Relaxed structures: Fm-3m SrF2(111) on I-42d SiO2(110)

5 cells of SrF2(111) on 3 of SiO2(110), with [1-21] along [001]; the film is strained by +3.2% and +1.5% in the plane and −2.0% along its normal. The learned potential PET-MAD placed the film on the substrate, for up to three pairs of terminations. DFT then relaxed up to 6 Å on each side of the interface, with the rest of the substrate held and the rest of the film rigid, and the same atoms of each slab alone.

The interface (60 F, 66 O, 33 Si and 30 Sr atoms), relaxed in r2SCAN+rVV10:
189
Lattice="-5.2997 5.0174 0 -4.4754 -10.0349 0 0 0 51.2" pbc="T T F"
O -3.749 -7.956 6.8
O -4.024 -2.938 6.8
O -4.299 2.079 6.8
Si -7.87 -2.54 7.655
Si -2.845 -2.54 7.655
Si -3.119 2.477 7.655
O -7.005 -6.091 7.934
O -7.28 -1.074 7.934
O -2.255 -1.074 7.934
O -7.041 -3.53 8.621
O -2.016 -3.53 8.621
O -2.291 1.488 8.621
Si -7.246 -5.047 9.145
Si -7.521 -0.03 9.145
Si -2.496 -0.03 9.145
O -8.75 -5.293 9.676
O -3.725 -5.293 9.676
O -4 -0.275 9.676
O -6.236 -5.298 10.372
O -6.51 -0.281 10.372
O -1.485 -0.281 10.372
Si -9.764 -5.018 10.898
Si -4.739 -5.018 10.898
Si -5.013 0 10.898
O -4.287 -8.507 11.386
O -4.562 -3.489 11.386
O -4.837 1.528 11.386
O -4.425 -6.001 12.137
O -4.7 -0.984 12.137
O -4.975 4.034 12.137
Si -4.613 -7.526 12.628
Si -4.888 -2.509 12.628
Si -5.162 2.509 12.628
O -6.125 -7.797 13.119
O -6.4 -2.779 13.119
O -1.375 -2.779 13.119
O -3.613 -7.797 13.864
O -3.888 -2.779 13.864
O -4.162 2.238 13.864
Si -7.4 -2.509 14.355
Si -2.375 -2.509 14.355
Si -2.65 2.509 14.355
O -6.938 -6.001 14.846
O -7.213 -0.984 14.846
O -2.188 -0.984 14.846
O -7.075 -3.492 15.592
O -2.05 -3.492 15.592
O -2.325 1.525 15.592
Si -7.263 -5.017 16.083
Si -2.238 -5.017 16.083
Si -2.513 0 16.083
O -8.775 -5.288 16.573
O -3.75 -5.288 16.573
O -4.025 -0.271 16.573
O -6.263 -5.288 17.319
O -6.537 -0.271 17.319
O -1.512 -0.271 17.319
Si -4.75 -5.017 17.81
Si -5.025 0 17.81
Si 0 0 17.81
O -4.288 -8.51 18.301
O -4.563 -3.492 18.301
O -4.837 1.525 18.301
O -4.425 -6.001 19.046
O -4.7 -0.984 19.046
O -4.975 4.034 19.046
Si -4.613 -7.526 19.537
Si -4.888 -2.509 19.537
Si -5.162 2.509 19.537
O -1.404 -2.783 19.901
O -6.399 -2.766 20.041
O -6.116 -7.72 20.121
O -3.597 -7.773 20.774
O -3.902 -2.897 20.751
O -4.178 2.269 20.796
Si -2.392 -2.502 21.133
Si -7.388 -2.504 21.288
Si -2.673 2.519 21.355
O -2.402 -0.923 21.454
O -7.147 -0.979 21.79
O -7.022 -6.05 22.018
O -1.876 -3.393 22.376
O -7.085 -3.493 22.521
O -2.38 1.448 22.536
Si -2.583 -0.12 22.84
Si -7.472 0.135 22.913
Si -7.227 -4.95 23.195
O -3.731 -4.938 23.3
O -4.047 -0.362 23.481
O -1.479 -0.737 23.827
O -8.686 -5.087 23.867
O -6.554 -0.111 24.239
O -6.119 -5.137 24.369
F -5.306 -2.376 24.493
Si -5.111 -0.783 24.616
F -4.344 -6.934 24.745
Si -4.524 -5.33 24.651
Si -0.24 -0.283 24.758
F -5.189 3.323 25.552
O -5.178 -9.277 25.818
O -3.952 -4.736 26
O -4.774 -0.496 26.131
F -7.641 -3.803 26.762
Sr -5.406 -3.073 27.228
Sr -6.774 0.832 27.168
Sr -4.221 -7.408 27.291
Sr -2.602 0.092 27.363
Sr -8.076 -6.039 27.518
F -6.506 -7.759 27.901
F -2.989 -2.373 27.886
F -7.182 -1.368 27.981
F -4.643 1.709 28.006
F -5.76 -5.295 28.137
F -0.246 0.145 28.307
F -5.365 -3.009 29.697
F -6.717 0.9 29.675
F -4.121 -7.167 29.756
F -2.674 -0.093 29.781
F -8.19 -6.101 29.91
Sr -3.091 -2.422 30.534
Sr -7.167 -1.433 30.534
Sr -4.349 1.609 30.527
Sr -4.751 -9.444 30.612
Sr -5.897 -5.461 30.553
F -6.487 -7.782 31.343
F -3.637 -4.771 31.343
F -7.712 -3.768 31.343
F -0.787 -1.761 31.343
F -4.862 -0.757 31.343
F -4.726 -9.446 33.03
F -5.951 -5.432 33.03
F -3.101 -2.422 33.03
F -7.176 -1.418 33.03
F -4.325 1.592 33.03
Sr -6.49 -7.777 33.821
Sr -3.64 -4.767 33.821
Sr -7.715 -3.763 33.821
Sr -0.79 -1.756 33.821
Sr -4.865 -0.753 33.821
F -4.179 -7.113 34.611
F -8.254 -6.109 34.611
F -5.404 -3.099 34.611
F -2.554 -0.088 34.611
F -6.629 0.915 34.611
F -6.493 -7.774 36.298
F -3.642 -4.763 36.298
F -7.717 -3.76 36.298
F -0.792 -1.753 36.298
F -4.867 -0.749 36.298
Sr -4.182 -7.108 37.089
Sr -8.257 -6.105 37.089
Sr -5.407 -3.094 37.089
Sr -2.556 -0.084 37.089
Sr -6.631 0.92 37.089
F -4.721 -9.454 37.879
F -5.946 -5.44 37.879
F -3.095 -2.43 37.879
F -7.17 -1.426 37.879
F -4.32 1.584 37.879
F -4.184 -7.105 39.566
F -8.259 -6.101 39.566
F -5.409 -3.091 39.566
F -2.559 -0.08 39.566
F -6.634 0.923 39.566
Sr -4.729 -9.449 40.359
Sr -5.954 -5.435 40.359
Sr -3.103 -2.425 40.359
Sr -7.178 -1.421 40.359
Sr -4.328 1.589 40.359
F -6.487 -7.781 41.156
F -3.637 -4.771 41.156
F -7.712 -3.767 41.156
F -0.787 -1.76 41.156
F -4.862 -0.757 41.156
F -4.729 -9.444 42.814
F -5.954 -5.43 42.814
F -3.103 -2.42 42.814
F -7.178 -1.416 42.814
F -4.328 1.594 42.814
Sr -6.494 -7.777 43.607
Sr -3.644 -4.767 43.607
Sr -7.719 -3.763 43.607
Sr -0.794 -1.756 43.607
Sr -4.869 -0.753 43.607
F -4.186 -7.105 44.369
F -8.261 -6.102 44.369
F -5.411 -3.091 44.369
F -2.561 -0.081 44.369
F -6.636 0.923 44.369

The strained slab of Fm-3m SrF2(111) alone (60 F and 30 Sr atoms), relaxed in r2SCAN+rVV10:
90
Lattice="-5.2997 5.0174 0 -4.4754 -10.0349 0 0 0 32" pbc="T T F"
F -6.488 -7.776 7.088
F -3.634 -4.765 7.086
F -7.709 -3.761 7.09
F -0.785 -1.756 7.087
F -4.86 -0.751 7.089
Sr -4.181 -7.106 7.849
Sr -8.255 -6.105 7.848
Sr -5.406 -3.094 7.848
Sr -2.554 -0.084 7.848
Sr -6.631 0.921 7.85
F -4.72 -9.451 8.643
F -5.943 -5.441 8.644
F -3.091 -2.428 8.642
F -7.17 -1.424 8.643
F -4.318 1.587 8.644
F -4.186 -7.101 10.297
F -8.262 -6.096 10.297
F -5.412 -3.085 10.297
F -2.562 -0.075 10.296
F -6.636 0.928 10.298
Sr -4.727 -9.446 11.097
Sr -5.952 -5.432 11.097
Sr -3.102 -2.421 11.096
Sr -7.177 -1.418 11.097
Sr -4.327 1.593 11.097
F -6.491 -7.776 11.888
F -3.641 -4.766 11.888
F -7.716 -3.762 11.888
F -0.791 -1.755 11.888
F -4.866 -0.752 11.888
F -4.73 -9.441 13.575
F -5.955 -5.427 13.575
F -3.104 -2.416 13.575
F -7.179 -1.413 13.575
F -4.329 1.598 13.575
Sr -6.494 -7.771 14.366
Sr -3.644 -4.761 14.366
Sr -7.719 -3.757 14.366
Sr -0.794 -1.75 14.366
Sr -4.869 -0.747 14.366
F -4.183 -7.107 15.156
F -8.258 -6.104 15.156
F -5.408 -3.093 15.156
F -2.558 -0.083 15.156
F -6.633 0.921 15.156
F -6.496 -7.768 16.843
F -3.646 -4.758 16.843
F -7.721 -3.754 16.843
F -0.796 -1.747 16.843
F -4.871 -0.744 16.843
Sr -4.186 -7.102 17.634
Sr -8.261 -6.099 17.634
Sr -5.41 -3.088 17.634
Sr -2.56 -0.078 17.634
Sr -6.635 0.925 17.634
F -4.725 -9.449 18.424
F -5.949 -5.435 18.424
F -3.099 -2.424 18.424
F -7.174 -1.421 18.424
F -4.324 1.59 18.424
F -4.188 -7.099 20.111
F -8.263 -6.096 20.111
F -5.413 -3.085 20.111
F -2.563 -0.075 20.111
F -6.638 0.929 20.111
Sr -4.733 -9.444 20.904
Sr -5.957 -5.43 20.904
Sr -3.107 -2.419 20.904
Sr -7.182 -1.416 20.904
Sr -4.332 1.595 20.904
F -6.491 -7.776 21.701
F -3.641 -4.765 21.701
F -7.716 -3.762 21.701
F -0.791 -1.755 21.701
F -4.866 -0.751 21.701
F -4.733 -9.439 23.359
F -5.957 -5.425 23.359
F -3.107 -2.414 23.359
F -7.182 -1.411 23.359
F -4.332 1.6 23.359
Sr -6.498 -7.771 24.153
Sr -3.648 -4.761 24.153
Sr -7.723 -3.757 24.153
Sr -0.798 -1.751 24.153
Sr -4.873 -0.747 24.153
F -4.19 -7.1 24.914
F -8.265 -6.096 24.914
F -5.415 -3.086 24.914
F -2.565 -0.075 24.914
F -6.64 0.928 24.914
